Relaxed crystal structures

Tm2O2Se (I4/mmm), relaxed in r2SCAN:
{"group": "I4/mmm", "cell": {"a": 3.753, "c": 11.866}, "sites": [["Tm", "4e", 0, 0, 0.3423], ["O", "4d", 0, 0.5, 0.25], ["Se", "2a", 0, 0, 0]]}

ThOS (R-3m), relaxed in r2SCAN:
{"group": "R-3m", "cell": {"a": 4.087, "c": 28.004}, "sites": [["Th", "6c", 0, 0, 0.2772], ["O", "6c", 0, 0, 0.361], ["S", "6c", 0, 0, 0.1084]]}

HfOS (R-3m), relaxed in r2SCAN:
{"group": "R-3m", "cell": {"a": 3.59, "c": 27.877}, "sites": [["Hf", "6c", 0, 0, 0.2815], ["O", "6c", 0, 0, 0.3591], ["S", "6c", 0, 0, 0.1049]]}

ZrOS (R-3m), relaxed in r2SCAN:
{"group": "R-3m", "cell": {"a": 3.627, "c": 27.501}, "sites": [["Zr", "6c", 0, 0, 0.3861], ["O", "6c", 0, 0, 0.3069], ["S", "6c", 0, 0, 0.107]]}

TlTmO2 (R-3m), relaxed in r2SCAN:
{"group": "R-3m", "cell": {"a": 3.411, "c": 19.333}, "sites": [["Tl", "3a", 0, 0, 0], ["Tm", "3b", 0, 0, 0.5], ["O", "6c", 0, 0, 0.2233]]}
